Relaxed point defects in PbTb2I2 (P-3m1)

Each is one defect in a periodic cell, named by the atoms that it adds and removes. Nearby atoms may have rearranged, and its site needn't be the most stable one. Unless it was free, the lattice is the bulk crystal's, which may come from another functional.

One Tb vacancy (I20Pb10Tb19, charge -3), relaxed in r2SCAN+rVV10:
49
Lattice="-10.9756 3.8021 0 -6.5854 -3.8021 -10.6615 -4.3902 -7.6041 10.6615" pbc="T T T"
Tb -15.381 -1.188 -8.971
I -13.204 -2.58 -7.103
I -17.582 -2.544 -7.054
I -9.01 -2.663 -6.957
I -15.147 1.147 -6.965
I -6.59 -1.266 -3.667
I -17.513 -5.12 -3.614
I -13.132 -5.053 -3.633
I -8.769 -5.077 -3.609
I -15.38 -1.301 -3.605
I -10.994 -1.201 -3.589
Tb -15.272 -6.392 -1.676
Tb -10.948 -6.372 -1.66
Tb -19.749 -6.33 -1.662
Tb -17.595 -2.613 -1.674
Tb -13.177 -2.532 -1.681
Tb -8.791 -2.517 -1.714
Tb -4.413 -2.548 -1.715
Tb -6.584 1.271 -1.722
Tb -10.991 1.376 -1.668
Pb -17.533 -7.627 -0.022
Pb -15.347 -3.842 -0.003
Pb -10.961 -3.787 -0.024
Pb -6.605 -3.824 -0.033
Pb -13.183 0.026 -0.015
Pb -8.793 0.032 -0.024
Pb -4.399 -0.006 -0.045
Pb -10.988 -11.277 0.083
Pb -13.066 -7.66 0.062
Pb -8.839 -7.661 0.064
Tb -15.379 -1.286 1.64
Tb -6.606 -1.278 1.634
Tb -15.297 -8.892 1.692
Tb -17.598 -5.101 1.692
Tb -13.126 -5.128 1.691
Tb -8.822 -5.128 1.691
Tb -10.985 -1.246 1.658
Tb -2.19 -1.195 1.697
I -15.32 -6.349 3.6
I -6.573 -6.346 3.599
I -4.443 -2.581 3.563
I -13.189 -2.507 3.58
I -8.778 -2.51 3.575
I -10.959 -6.113 3.683
I -6.587 -8.843 7.036
I -8.75 -5.083 7.025
I -4.362 -5.062 7.02
I -13.183 -5.047 7.037
Tb -6.552 -6.323 8.977

One Tb vacancy (I20Pb10Tb19, charge -1), relaxed in r2SCAN+rVV10:
49
Lattice="-10.9756 3.8021 0 -6.5854 -3.8021 -10.6615 -4.3902 -7.6041 10.6615" pbc="T T T"
Tb -15.343 -1.194 -8.924
I -13.178 -2.583 -7.083
I -17.564 -2.542 -7.051
I -15.208 1.178 -6.971
I -8.96 -2.627 -6.949
I -13.162 -5.023 -3.652
I -6.599 -1.268 -3.66
I -17.472 -5.12 -3.638
I -8.779 -5.09 -3.613
I -15.427 -1.321 -3.594
I -11.004 -1.172 -3.584
Tb -19.688 -6.373 -1.761
Tb -10.996 -6.349 -1.756
Tb -15.276 -6.388 -1.693
Tb -17.618 -2.636 -1.7
Tb -13.187 -2.517 -1.701
Tb -8.802 -2.514 -1.734
Tb -4.42 -2.549 -1.736
Tb -6.569 1.26 -1.738
Tb -10.951 1.383 -1.687
Pb -17.503 -7.629 -0.012
Pb -6.648 -3.864 -0.027
Pb -15.373 -3.827 0.002
Pb -10.991 -3.8 -0.033
Pb -8.789 0.041 -0.019
Pb -4.38 -0.013 -0.04
Pb -13.167 0.075 -0.006
Pb -10.933 -11.174 0.098
Pb -12.986 -7.708 0.089
Pb -8.935 -7.732 0.086
Tb -15.283 -8.888 1.736
Tb -17.591 -5.134 1.75
Tb -13.135 -5.129 1.724
Tb -8.866 -5.115 1.745
Tb -15.386 -1.286 1.674
Tb -6.605 -1.273 1.657
Tb -10.983 -1.239 1.677
Tb -2.186 -1.171 1.757
I -15.329 -6.353 3.623
I -6.586 -6.345 3.599
I -4.436 -2.56 3.568
I -13.185 -2.517 3.578
I -8.781 -2.514 3.583
I -10.982 -6.165 3.678
I -17.554 -5.057 7.046
I -13.149 -5.073 7.002
I -8.755 -5.067 7.006
I -4.35 -5.074 6.984
Tb -6.562 -6.307 8.896

One Tb vacancy (I20Pb10Tb19, charge -2, atomic moments summing to 0.6 μB), relaxed in r2SCAN+rVV10:
49
Lattice="-10.9756 3.8021 0 -6.5854 -3.8021 -10.6615 -4.3902 -7.6041 10.6615" pbc="T T T"
Tb -15.357 -1.195 -8.951
I -13.189 -2.584 -7.093
I -17.571 -2.544 -7.054
I -8.977 -2.644 -6.957
I -15.176 1.155 -6.965
I -6.598 -1.265 -3.663
I -17.489 -5.116 -3.624
I -8.776 -5.086 -3.609
I -13.152 -5.039 -3.64
I -15.407 -1.313 -3.601
I -11.006 -1.184 -3.59
Tb -19.713 -6.359 -1.716
Tb -15.274 -6.392 -1.679
Tb -10.979 -6.356 -1.706
Tb -17.609 -2.624 -1.68
Tb -13.185 -2.524 -1.688
Tb -8.801 -2.513 -1.724
Tb -4.42 -2.547 -1.725
Tb -6.576 1.265 -1.727
Tb -10.97 1.38 -1.672
Pb -17.516 -7.629 -0.015
Pb -15.363 -3.834 0.001
Pb -10.977 -3.791 -0.03
Pb -6.631 -3.845 -0.031
Pb -8.79 0.037 -0.023
Pb -4.389 -0.011 -0.043
Pb -13.177 0.052 -0.012
Pb -10.954 -11.225 0.089
Pb -13.029 -7.68 0.075
Pb -8.889 -7.701 0.075
Tb -6.605 -1.273 1.641
Tb -15.287 -8.89 1.712
Tb -17.592 -5.123 1.724
Tb -13.128 -5.125 1.706
Tb -8.847 -5.115 1.719
Tb -15.384 -1.286 1.653
Tb -10.985 -1.24 1.662
Tb -2.185 -1.184 1.723
I -15.321 -6.351 3.612
I -6.579 -6.344 3.598
I -4.438 -2.569 3.561
I -13.188 -2.51 3.576
I -8.781 -2.508 3.576
I -10.97 -6.144 3.68
I -13.164 -5.063 7.016
I -8.75 -5.074 7.018
I -4.357 -5.067 7.01
I -17.556 -5.05 7.043
Tb -6.557 -6.313 8.942

One Pb vacancy (I20Pb9Tb20, charge +2), relaxed in r2SCAN+rVV10:
49
Lattice="-10.9756 3.8021 0 -6.5854 -3.8021 -10.6615 -4.3902 -7.6041 10.6615" pbc="T T T"
Tb -15.334 -1.284 -8.953
I -8.749 -2.568 -7.085
I -4.453 -2.563 -7.075
I -17.566 -2.483 -7.086
I -13.213 -2.525 -7.047
I -17.596 -5.1 -3.623
I -13.176 -5.064 -3.635
I -8.79 -5.062 -3.63
I -15.367 -1.28 -3.631
I -6.577 -1.253 -3.626
I -10.975 -1.215 -3.61
Tb -19.723 -6.319 -1.704
Tb -15.365 -6.334 -1.729
Tb -10.974 -6.335 -1.731
Tb -6.576 -6.334 -1.727
Tb -13.161 -2.55 -1.725
Tb -8.778 -2.55 -1.72
Tb -4.384 -2.543 -1.736
Tb -10.971 1.234 -1.695
Tb -6.584 1.269 -1.732
Pb -17.584 -7.598 0.001
Pb -13.175 -7.638 -0.006
Pb -8.8 -7.632 -0.005
Pb -15.359 -3.8 -0.002
Pb -10.975 -3.806 -0.003
Pb -6.592 -3.813 -0.005
Pb -13.149 0.019 0
Pb -8.773 0.025 0.001
Pb -4.364 -0.015 -0.004
Tb -15.36 -8.88 1.729
Tb -10.977 -8.845 1.691
Tb -17.564 -5.072 1.73
Tb -13.172 -5.063 1.715
Tb -8.789 -5.062 1.719
Tb -15.375 -1.28 1.72
Tb -10.976 -1.277 1.726
Tb -6.585 -1.281 1.724
Tb -2.224 -1.297 1.7
I -15.371 -6.356 3.624
I -10.972 -6.395 3.606
I -6.585 -6.336 3.624
I -13.162 -2.551 3.624
I -8.776 -2.548 3.631
I -4.353 -2.514 3.617
I -8.73 -5.088 7.042
I -4.382 -5.13 7.083
I -17.497 -5.048 7.071
I -13.198 -5.046 7.08
Tb -6.611 -6.33 8.951

One Pb vacancy (I20Pb9Tb20, charge +3, atomic moments summing to 0.4 μB), relaxed in r2SCAN+rVV10:
49
Lattice="-10.9756 3.8021 0 -6.5854 -3.8021 -10.6615 -4.3902 -7.6041 10.6615" pbc="T T T"
Tb -15.24 -1.347 -8.88
I -8.728 -2.577 -7.096
I -4.464 -2.579 -7.082
I -17.565 -2.465 -7.097
I -13.159 -2.562 -7.021
I -17.545 -5.067 -3.655
I -13.175 -5.071 -3.631
I -8.777 -5.073 -3.644
I -15.352 -1.276 -3.635
I -10.971 -1.282 -3.649
I -6.577 -1.257 -3.626
Tb -19.631 -6.26 -1.771
Tb -10.982 1.114 -1.776
Tb -15.358 -6.32 -1.722
Tb -10.965 -6.328 -1.739
Tb -6.565 -6.318 -1.738
Tb -13.167 -2.566 -1.726
Tb -8.769 -2.574 -1.729
Tb -4.382 -2.541 -1.746
Tb -6.606 1.263 -1.736
Pb -17.593 -7.602 0.002
Pb -13.163 -7.636 -0.003
Pb -8.8 -7.634 -0.005
Pb -15.366 -3.797 0.002
Pb -10.974 -3.806 -0.002
Pb -6.583 -3.816 -0.006
Pb -13.148 0.022 0.001
Pb -8.785 0.022 -0.001
Pb -4.355 -0.011 -0.008
Tb -15.344 -8.877 1.73
Tb -17.567 -5.074 1.74
Tb -13.18 -5.04 1.724
Tb -8.782 -5.048 1.722
Tb -15.383 -1.293 1.734
Tb -10.983 -1.284 1.735
Tb -6.589 -1.294 1.717
Tb -10.965 -8.727 1.771
Tb -2.319 -1.352 1.769
I -15.371 -6.357 3.621
I -10.981 -6.331 3.645
I -6.596 -6.338 3.629
I -13.17 -2.541 3.639
I -8.772 -2.542 3.626
I -4.403 -2.544 3.654
I -8.79 -5.053 7.015
I -4.383 -5.145 7.094
I -17.484 -5.036 7.077
I -13.223 -5.033 7.093
Tb -6.709 -6.266 8.874

One interstitial Tb atom (I20Pb10Tb21, charge +3), relaxed in r2SCAN+rVV10:
51
Lattice="-10.9756 3.8021 0 -6.5854 -3.8021 -10.6615 -4.3902 -7.6041 10.6615" pbc="T T T"
Tb -15.359 -1.267 -9.034
I -8.802 -2.563 -7.006
I -17.558 -2.545 -7.015
I -13.218 -2.511 -7.036
I -4.398 -2.529 -7.014
Tb -6.584 -3.805 -5.337
I -8.77 -5.083 -3.659
I -6.588 -1.26 -3.664
I -15.342 -1.244 -3.667
I -13.131 -5.082 -3.649
I -17.564 -5.013 -3.64
I -10.924 -1.293 -3.64
Tb -19.796 -6.319 -1.766
Tb -15.371 -6.307 -1.767
Tb -11.064 -6.445 -1.689
Tb -13.041 -2.605 -1.711
Tb -10.961 1.268 -1.749
Tb -17.531 -2.573 -1.644
Tb -8.784 -2.539 -1.643
Tb -4.333 -2.504 -1.631
Pb -13.238 -7.624 0.013
Pb -8.779 -7.606 -0.006
Pb -17.588 -7.514 -0.01
Pb -10.944 -3.896 -0.004
Pb -15.294 -3.785 -0.026
Pb -6.564 -3.804 -0.004
Pb -13.13 -0.048 -0.021
Pb -8.778 -0.002 -0.008
Pb -4.426 0.046 0.006
Pb -0.017 0 -0.01
Tb -11.003 -8.835 1.632
Tb -2.249 -1.301 1.615
Tb -15.491 -8.803 1.698
Tb -17.469 -4.966 1.676
Tb -10.95 -1.389 1.668
Tb -15.328 -1.259 1.729
Tb -6.596 -1.27 1.735
Tb -13.162 -5.101 1.754
Tb -8.735 -5.09 1.753
I -10.972 -6.39 3.627
I -15.399 -6.327 3.638
I -6.555 -6.339 3.649
I -13.13 -2.541 3.622
I -8.782 -2.546 3.639
I -4.363 -2.525 3.62
I -17.583 -5.08 7.024
I -13.163 -5.061 7.009
I -8.815 -5.062 7.026
I -4.413 -5.071 6.997
Tb -6.617 -6.347 8.918
Tb -10.996 -6.219 8.978

One interstitial Tb atom (I20Pb10Tb21, charge +1, atomic moments summing to 1.1 μB), loosely relaxed in r2SCAN+rVV10:
51
Lattice="-10.9756 3.8021 0 -6.5854 -3.8021 -10.6615 -4.3902 -7.6041 10.6615" pbc="T T T"
Tb -15.338 -1.27 -9.078
I -17.531 -2.581 -7.084
I -13.191 -2.531 -7.093
I -8.846 -2.534 -7.079
Tb -6.587 -3.8 -5.407
I -13.15 -5.072 -3.683
I -8.821 -5.074 -3.707
I -17.564 -5.047 -3.683
I -15.318 -1.275 -3.705
I -10.945 -1.27 -3.686
I -6.61 -1.227 -3.701
Tb -19.771 -6.329 -1.765
Tb -15.348 -6.327 -1.78
Tb -10.966 1.276 -1.767
Tb -11.041 -6.424 -1.719
Tb -17.558 -2.562 -1.734
Tb -13.087 -2.566 -1.747
Tb -8.798 -2.534 -1.703
Tb -4.353 -2.526 -1.723
Pb -8.781 -7.608 -0.056
Pb -17.571 -7.536 -0.053
Pb -10.958 -3.872 -0.068
Pb -15.317 -3.786 -0.09
Pb -6.575 -3.805 -0.077
Pb -13.148 -0.022 -0.067
Pb -8.776 -0.001 -0.06
Pb -4.408 0.016 -0.053
Pb -13.21 -7.623 -0.032
Tb -10.981 -8.857 1.625
Tb -15.44 -8.843 1.624
Tb -17.49 -4.985 1.599
Tb -10.979 -1.359 1.583
Tb -15.352 -1.262 1.638
Tb -2.227 -1.283 1.604
Tb -13.181 -5.084 1.66
Tb -8.76 -5.081 1.652
Tb -6.588 -1.276 1.651
I -10.97 -6.366 3.565
I -19.704 -6.329 3.59
I -15.381 -6.333 3.559
I -6.571 -6.342 3.572
I -13.141 -2.534 3.553
I -8.787 -2.544 3.558
I -4.369 -2.538 3.565
I -17.572 -5.073 6.978
I -13.157 -5.06 6.989
I -8.802 -5.072 6.988
I -4.397 -5.07 6.978
Tb -6.593 -6.348 8.907
Tb -10.964 -6.248 8.958
Pb -15.372 -3.804 10.623

One interstitial Tb atom (I20Pb10Tb21, charge +2, atomic moments summing to 0.6 μB), relaxed in r2SCAN+rVV10:
51
Lattice="-10.9756 3.8021 0 -6.5854 -3.8021 -10.6615 -4.3902 -7.6041 10.6615" pbc="T T T"
Tb -15.358 -1.272 -9.028
I -17.527 -2.57 -7.015
I -13.205 -2.522 -7.034
I -8.807 -2.515 -7.004
I -4.382 -2.526 -7.012
Tb -6.585 -3.805 -5.337
I -8.787 -5.087 -3.661
I -15.336 -1.291 -3.671
I -6.616 -1.235 -3.662
I -13.137 -5.078 -3.642
I -17.565 -5.027 -3.643
I -10.938 -1.28 -3.641
Tb -15.369 -6.315 -1.756
Tb -11.059 -6.424 -1.677
Tb -19.783 -6.325 -1.747
Tb -17.531 -2.576 -1.654
Tb -13.067 -2.567 -1.706
Tb -4.355 -2.524 -1.68
Tb -10.964 1.273 -1.733
Tb -8.784 -2.534 -1.649
Pb -13.23 -7.622 0.011
Pb -8.779 -7.605 -0.006
Pb -17.579 -7.536 -0.01
Pb -10.953 -3.874 -0.005
Pb -15.302 -3.787 -0.025
Pb -6.57 -3.807 -0.012
Pb -13.144 -0.022 -0.017
Pb -8.777 -0.002 -0.008
Pb -4.413 0.02 0.001
Pb -0.011 0.003 -0.002
Tb -11.002 -8.833 1.641
Tb -15.465 -8.842 1.692
Tb -13.165 -5.094 1.742
Tb -8.75 -5.083 1.735
Tb -17.474 -4.987 1.663
Tb -10.97 -1.351 1.664
Tb -15.333 -1.254 1.716
Tb -6.592 -1.275 1.719
Tb -2.227 -1.28 1.664
I -10.97 -6.379 3.629
I -15.396 -6.33 3.629
I -6.559 -6.342 3.635
I -13.132 -2.538 3.623
I -8.778 -2.546 3.63
I -4.364 -2.527 3.629
I -17.582 -5.078 7.018
I -13.168 -5.061 7.021
I -8.81 -5.065 7.024
I -4.411 -5.069 7.01
Tb -6.612 -6.352 8.932
Tb -10.975 -6.256 8.982

One interstitial Pb atom (I20Pb11Tb20, charge +2), loosely relaxed in r2SCAN+rVV10:
51
Lattice="-10.9756 3.8021 0 -6.5854 -3.8021 -10.6615 -4.3902 -7.6041 10.6615" pbc="T T T"
Tb -15.341 -1.243 -8.908
Tb -10.908 -1.313 -8.766
I -17.535 -2.52 -6.964
I -4.382 -2.543 -6.995
I -13.184 -2.535 -6.932
I -8.739 -2.532 -6.899
I -17.206 -4.842 -3.739
I -8.772 -5.07 -3.55
I -13.122 -5.009 -3.541
I -11.007 -1.312 -3.549
I -6.552 -1.327 -3.532
I -2.212 -1.29 -3.541
I -15.323 -1.214 -3.532
Tb -15.266 -6.338 -1.636
Tb -10.979 -6.248 -1.607
Tb -6.54 -6.233 -1.618
Tb -13.173 -2.523 -1.593
Tb -8.802 -2.53 -1.634
Tb -4.395 -2.546 -1.59
Tb -11.05 1.17 -1.62
Tb -6.522 1.179 -1.631
Pb -19.73 -6.314 -0.883
Pb -8.771 0.028 0.041
Pb -17.374 -7.714 0.107
Pb -13.141 -7.663 0.051
Pb -8.763 -7.404 0.139
Pb -15.375 -3.802 0.077
Pb -10.978 -3.777 0.138
Pb -6.635 -3.761 0.112
Pb -0.141 -0.104 0.106
Pb -4.378 -0.016 0.134
Pb -13.199 -0.009 0.157
Tb -13.181 -5.16 1.745
Tb -10.942 -8.904 1.766
Tb -17.573 -5.089 1.751
Tb -4.497 -5.052 1.779
Tb -10.911 -1.202 1.771
Tb -6.604 -1.221 1.812
Tb -8.802 -5.003 1.898
Tb -2.236 -1.294 1.899
I -11 -6.36 3.691
I -6.594 -6.382 3.711
I -15.376 -6.33 3.683
I -13.181 -2.558 3.694
I -8.775 -2.495 3.724
I -4.439 -2.533 3.719
Tb -13.144 -2.574 6.8
I -13.184 -5.521 6.922
I -4.717 -4.88 6.934
I -8.82 -5.06 7.095
Tb -6.664 -6.39 9.028

One interstitial Pb atom (I20Pb11Tb20, charge +4), relaxed in r2SCAN+rVV10:
51
Lattice="-10.9756 3.8021 0 -6.5854 -3.8021 -10.6615 -4.3902 -7.6041 10.6615" pbc="T T T"
Tb -11.008 -1.29 -8.829
Tb -15.406 -1.213 -8.81
I -17.57 -2.515 -6.96
I -13.25 -2.549 -7.005
I -8.902 -2.608 -6.848
I -15.273 1.199 -6.797
I -11.033 -1.905 -3.84
I -6.61 -1.191 -3.661
I -8.744 -5.192 -3.552
I -13.2 -5.169 -3.538
I -17.452 -5.046 -3.519
I -15.43 -1.339 -3.548
Tb -10.928 0.983 -3.291
Tb -19.663 -6.276 -1.76
Tb -4.417 -2.529 -1.783
Tb -13.211 -2.633 -1.686
Tb -8.764 -2.626 -1.74
Tb -6.607 -6.385 -1.608
Tb -10.969 -6.323 -1.635
Tb -15.293 -6.355 -1.549
Pb -10.859 2.009 -0.537
Pb -13.12 0.042 -0.137
Pb -8.69 -0.006 -0.097
Pb -6.556 -3.776 0.027
Pb -4.299 0.011 -0.002
Pb -17.597 -7.562 0.105
Pb -15.379 -3.784 0.147
Pb -10.961 -3.765 0.054
Pb -11.024 -10.367 0.33
Pb -8.917 -7.672 0.263
Pb -13.057 -7.647 0.257
Tb -10.944 -1.185 1.717
Tb -4.35 -4.982 1.789
Tb -13.126 -4.948 1.849
Tb -8.744 -4.942 1.815
Tb -6.553 -1.218 1.763
Tb -2.134 -1.214 1.795
Tb -17.555 -5.046 1.912
Tb -10.977 -8.543 2.662
I -4.351 -2.454 3.636
I -6.529 -6.223 3.685
I -13.13 -2.391 3.665
I -8.738 -2.417 3.653
I -15.321 -6.375 3.874
I -10.9 -5.843 3.907
I -6.767 -8.7 6.859
I -12.898 -4.86 6.891
I -4.326 -5.016 7.047
I -8.718 -4.92 7.064
Tb -6.601 -6.259 8.83
Tb -10.872 -6.273 8.935

One interstitial Pb atom (I20Pb11Tb20, charge -2), relaxed in r2SCAN+rVV10:
51
Lattice="-10.9756 3.8021 0 -6.5854 -3.8021 -10.6615 -4.3902 -7.6041 10.6615" pbc="T T T"
Tb -15.441 -1.225 -8.936
I -17.488 -2.9 -6.98
I -13.289 -2.549 -7.046
I -9.381 -2.422 -6.974
Pb -6.679 -3.495 -6.328
I -17.573 -5.091 -3.593
I -8.809 -5.105 -3.559
I -13.165 -5.044 -3.617
I -15.364 -1.266 -3.568
I -10.958 -1.221 -3.596
I -6.55 -1.206 -3.574
Tb -15.333 -6.37 -1.681
Tb -11.001 -6.402 -1.659
Tb -6.608 -6.371 -1.658
Tb -19.812 -6.333 -1.708
Tb -13.113 -2.5 -1.687
Tb -8.763 -2.53 -1.67
Tb -4.356 -2.521 -1.657
Tb -10.956 1.286 -1.659
Tb -6.564 1.285 -1.639
Pb -17.641 -7.553 -0.052
Pb -15.284 -3.785 -0.051
Pb -13.181 -7.635 0.048
Pb -8.806 -7.643 0.032
Pb -10.952 -3.859 -0.026
Pb -6.569 -3.803 0.001
Pb -13.153 0.027 0.033
Pb -8.765 0.009 0.02
Pb -4.375 -0.001 0.043
Tb -15.506 -8.801 1.62
Tb -17.471 -4.999 1.604
Tb -10.969 -1.339 1.629
Tb -13.153 -5.083 1.687
Tb -8.775 -5.095 1.681
Tb -15.355 -1.275 1.683
Tb -6.582 -1.273 1.709
Tb -10.987 -8.98 1.807
Tb -2.127 -1.213 1.802
I -10.946 -6.392 3.628
I -15.293 -6.294 3.598
I -6.56 -6.337 3.61
I -13.154 -2.561 3.602
I -8.756 -2.6 3.614
I -4.364 -2.558 3.632
I -19.193 -6.335 3.675
I -13.159 -5.091 7.041
I -8.781 -5.076 7.04
I -4.419 -5.057 7.019
I -17.547 -5.056 7.068
Tb -6.591 -6.335 8.995
Pb -4.42 -7.605 10.635

One interstitial Pb atom (I20Pb11Tb20, charge -1, atomic moments summing to 0.6 μB), loosely relaxed in r2SCAN+rVV10:
51
Lattice="-10.9756 3.8021 0 -6.5854 -3.8021 -10.6615 -4.3902 -7.6041 10.6615" pbc="T T T"
Tb -15.459 -1.217 -8.917
I -17.548 -2.91 -6.983
I -13.288 -2.537 -7.049
I -9.369 -2.443 -6.958
Pb -6.64 -3.542 -6.307
I -17.557 -5.088 -3.597
I -13.17 -5.052 -3.618
I -8.806 -5.096 -3.561
I -15.353 -1.267 -3.565
I -10.959 -1.22 -3.597
I -6.545 -1.197 -3.574
Tb -15.344 -6.372 -1.68
Tb -11.003 -6.396 -1.679
Tb -6.601 -6.368 -1.664
Tb -19.799 -6.333 -1.722
Tb -13.109 -2.507 -1.698
Tb -8.756 -2.516 -1.676
Tb -4.358 -2.525 -1.653
Tb -10.954 1.29 -1.671
Tb -6.572 1.292 -1.64
Pb -17.646 -7.556 -0.028
Pb -13.169 -7.637 0.041
Pb -8.812 -7.643 0.027
Pb -10.944 -3.856 -0.038
Pb -15.284 -3.783 -0.049
Pb -6.578 -3.808 0.008
Pb -13.144 0.024 0.023
Pb -8.771 0.016 0.03
Pb -4.381 -0.001 0.043
Tb -15.494 -8.801 1.623
Tb -17.463 -4.992 1.606
Tb -10.966 -1.357 1.633
Tb -13.142 -5.084 1.684
Tb -8.78 -5.098 1.694
Tb -15.342 -1.266 1.685
Tb -6.587 -1.27 1.718
Tb -10.983 -8.98 1.81
Tb -2.13 -1.221 1.785
I -10.96 -6.399 3.63
I -15.297 -6.297 3.591
I -6.557 -6.326 3.601
I -13.161 -2.573 3.602
I -8.766 -2.595 3.615
I -4.371 -2.554 3.63
I -19.202 -6.288 3.69
I -13.151 -5.089 7.042
I -8.784 -5.075 7.041
I -4.417 -5.062 7.025
I -17.55 -5.064 7.074
Tb -6.601 -6.34 8.984
Pb -4.416 -7.598 10.627

One interstitial I atom (I21Pb10Tb20, charge +1), relaxed in r2SCAN+rVV10:
51
Lattice="-10.9756 3.8021 0 -6.5854 -3.8021 -10.6615 -4.3902 -7.6041 10.6615" pbc="T T T"
Tb -15.423 -1.235 -8.935
I -9.307 -2.817 -7.574
I -17.555 -2.561 -7.004
I -13.243 -2.475 -7.043
I -4.413 -2.515 -7.007
I -7.701 -1.926 -4.918
I -8.827 -5.274 -3.571
I -13.159 -5.097 -3.649
I -17.588 -5.025 -3.59
I -15.374 -1.321 -3.601
I -11.146 -1.252 -3.587
I -5.705 -0.781 -2.842
Tb -8.605 -2.473 -1.946
Tb -15.377 -6.255 -1.689
Tb -10.995 -6.344 -1.671
Tb -19.863 -6.236 -1.734
Tb -13.136 -2.68 -1.72
Tb -10.879 1.226 -1.685
Tb -6.604 -6.342 -1.642
Tb -4.094 -2.845 -1.57
Pb -13.211 -7.602 0.005
Pb -10.854 -3.774 -0.046
Pb -6.535 -3.764 0.011
Pb -8.677 -0.022 0.007
Pb -4.343 0.026 0.036
Pb -8.829 -7.592 0.08
Pb -17.69 -7.333 0.061
Pb -15.366 -3.788 0.061
Pb -12.974 -0.224 0.065
Tb -15.563 -8.628 1.629
Tb -2.101 -1.53 1.614
Tb -13.097 -5.043 1.687
Tb -8.747 -5.043 1.741
Tb -11.059 -8.888 1.759
Tb -17.583 -4.915 1.848
Tb -15.333 -1.291 1.763
Tb -10.808 -1.348 1.796
Tb -6.551 -1.268 1.799
I -15.334 -6.297 3.646
I -10.957 -6.318 3.632
I -13.095 -2.561 3.646
I -4.342 -2.597 3.629
I -6.573 -6.258 3.726
I -8.696 -2.56 3.712
I -13.137 -5.016 7.041
I -4.421 -5.035 7.007
I -17.388 -5.132 7.078
I -8.786 -4.897 7.072
Tb -6.58 -6.31 8.896
Tb -11.063 -5.946 9.106
Pb -4.423 -7.596 10.649

One interstitial I atom (I21Pb10Tb20, charge +3), relaxed in r2SCAN+rVV10:
51
Lattice="-10.9756 3.8021 0 -6.5854 -3.8021 -10.6615 -4.3902 -7.6041 10.6615" pbc="T T T"
Tb -15.422 -1.237 -9.031
I -13.274 -2.513 -7.076
I -17.479 -2.538 -6.951
I -4.406 -2.54 -6.959
I -9.073 -2.501 -6.796
I -17.029 -4.829 -3.92
I -8.712 -5.056 -3.677
I -10.93 -1.335 -3.662
I -15.092 -1.136 -3.68
I -13.033 -4.911 -3.633
I -6.543 -1.332 -3.609
Tb -19.15 -6.233 -2.467
Tb -17.237 -2.406 -1.941
Tb -10.918 1.128 -1.881
Tb -15.146 -6.294 -1.765
Tb -10.983 -6.244 -1.755
Tb -8.758 -2.571 -1.7
Tb -4.354 -2.534 -1.651
Tb -6.518 1.156 -1.741
Tb -13.058 -2.458 -1.619
Pb -17.375 -7.625 -0.244
Pb -8.528 -7.107 -0.15
Pb -13.066 -7.677 0.03
Pb -6.627 -3.904 0.036
Pb -15.273 -3.784 -0.025
Pb -8.786 -0.007 -0.021
Pb -10.935 -3.791 0.091
Pb -0.698 -0.598 0.144
I -20.4 -6.189 0.16
Pb -4.411 -0.088 0.153
Pb -13.121 0.149 0.169
Tb -17.61 -5.085 1.566
Tb -15.486 -8.83 1.715
Tb -13.181 -5.061 1.753
Tb -15.38 -1.341 1.781
Tb -10.929 -1.257 1.796
Tb -6.676 -1.27 1.774
Tb -8.813 -4.99 1.954
Tb -11.334 -8.922 2.106
Tb -2.533 -1.41 2.351
I -6.578 -6.448 3.645
I -15.454 -6.314 3.576
I -11.026 -6.354 3.731
I -13.15 -2.559 3.692
I -8.78 -2.516 3.737
I -4.735 -2.76 3.874
I -13.121 -5.149 6.939
I -17.576 -5.093 7.013
I -8.73 -5.085 6.982
I -4.311 -5.138 7.168
Tb -6.689 -6.376 8.911

One interstitial I atom (I21Pb10Tb20, charge -1), loosely relaxed in r2SCAN+rVV10:
51
Lattice="-10.9756 3.8021 0 -6.5854 -3.8021 -10.6615 -4.3902 -7.6041 10.6615" pbc="T T T"
Pb -6.609 -3.787 -10.607
Tb -15.467 -1.199 -8.736
I -13.322 -2.553 -6.976
I -9.456 -2.213 -6.893
I -6.581 -3.792 -6.694
I -17.565 -5.142 -3.577
I -13.183 -5.056 -3.645
I -8.794 -5.057 -3.633
I -15.356 -1.239 -3.618
I -10.958 -1.162 -3.592
I -6.539 -1.229 -3.617
Tb -10.998 -6.41 -1.762
Tb -15.353 -6.39 -1.692
Tb -19.823 -6.348 -1.71
Tb -6.618 -6.348 -1.724
Tb -13.113 -2.463 -1.742
Tb -8.744 -2.488 -1.707
Tb -4.353 -2.518 -1.676
Tb -10.937 1.305 -1.628
Tb -6.564 1.252 -1.646
Pb -10.944 -3.881 -0.108
Pb -15.286 -3.757 -0.111
Pb -13.141 -7.65 0.032
Pb -17.676 -7.575 -0.007
Pb -8.837 -7.635 -0.002
Pb -6.571 -3.799 -0.018
Pb -13.137 0.053 0.05
Pb -8.765 0.031 0.072
Pb -4.365 -0.025 0.088
Tb -15.507 -8.779 1.639
Tb -13.15 -5.078 1.642
Tb -17.45 -4.96 1.578
Tb -10.967 -1.431 1.619
Tb -8.769 -5.101 1.667
Tb -15.332 -1.261 1.676
Tb -6.594 -1.279 1.755
Tb -10.979 -8.956 1.931
Tb -2.127 -1.221 1.961
I -10.963 -6.325 3.647
I -15.304 -6.212 3.561
I -6.512 -6.227 3.59
I -13.219 -2.661 3.592
I -8.739 -2.681 3.626
I -19.124 -5.936 3.737
I -4.398 -2.562 3.684
I -11.025 0.522 3.757
I -8.767 -5.112 7.04
I -4.428 -5.117 6.997
I -17.5 -5.056 7.095
I -13.141 -5.094 7.053
Tb -6.601 -6.369 9.01
